Relaxed surfaces of N3Hf2Zr2Hg2 (P-3m1)

Miller indices refer to the conventional cell with roughly a = 3.2 Å, c = 15.0 Å. A slab's termination, or an adsorbate's site, needn't be the most stable one. Unless it was free, the lattice is the bulk crystal's, which may come from another functional.

A (0001) slab (2 Hf, 2 Hg, 3 N and 2 Zr atoms), relaxed in RPBE:
9
Lattice="3.2755 0 0 -1.6377 2.8367 0 0 0 27.6947" pbc="T T F"
Hg 1.638 0.946 7.489
Zr 0 0 9.952
N 0 1.891 11.261
Hf 1.638 0.946 12.485
N 0 0 13.847
Hf 0 1.891 15.21
N 1.638 0.946 16.434
Zr 0 0 17.743
Hg 0 1.891 20.206

A (0001) slab with O added as an adsorbate (8 Hf, 8 Hg, 12 N, 1 O and 8 Zr atoms), relaxed in RPBE with the first 20 atoms held:
37
Lattice="6.551 0 0 -3.2755 5.6733 0 0 0 27.6947" pbc="T T F"
Hg 1.638 0.946 6.239
Hg 4.913 0.946 6.239
Hg 0 3.782 6.239
Hg 3.275 3.782 6.239
Zr 0 0 8.702
Zr 3.275 0 8.702
Zr -1.638 2.837 8.702
Zr 1.638 2.837 8.702
N 0 1.891 10.011
N 3.275 1.891 10.011
N -1.638 4.728 10.011
N 1.638 4.728 10.011
Hf 1.638 0.946 11.235
Hf 4.913 0.946 11.235
Hf 0 3.782 11.235
Hf 3.275 3.782 11.235
N 0 0 12.597
N 3.275 0 12.597
N -1.638 2.837 12.597
N 1.638 2.837 12.597
Hf -1.638 4.728 13.939
Hf 0.007 1.895 13.963
Hf 3.268 1.895 13.963
Hf 1.638 4.719 13.963
N 1.638 0.942 15.178
N 4.913 0.946 15.161
N -0.003 3.784 15.178
N 3.278 3.784 15.178
Zr 3.292 0.01 16.458
Zr 6.534 0.01 16.458
Zr 4.913 2.818 16.458
Zr 1.638 2.837 16.649
Hg -1.638 4.728 18.886
Hg -0.016 1.882 18.976
Hg 3.291 1.882 18.976
Hg 1.638 4.746 18.977
O 4.913 0.946 20.283
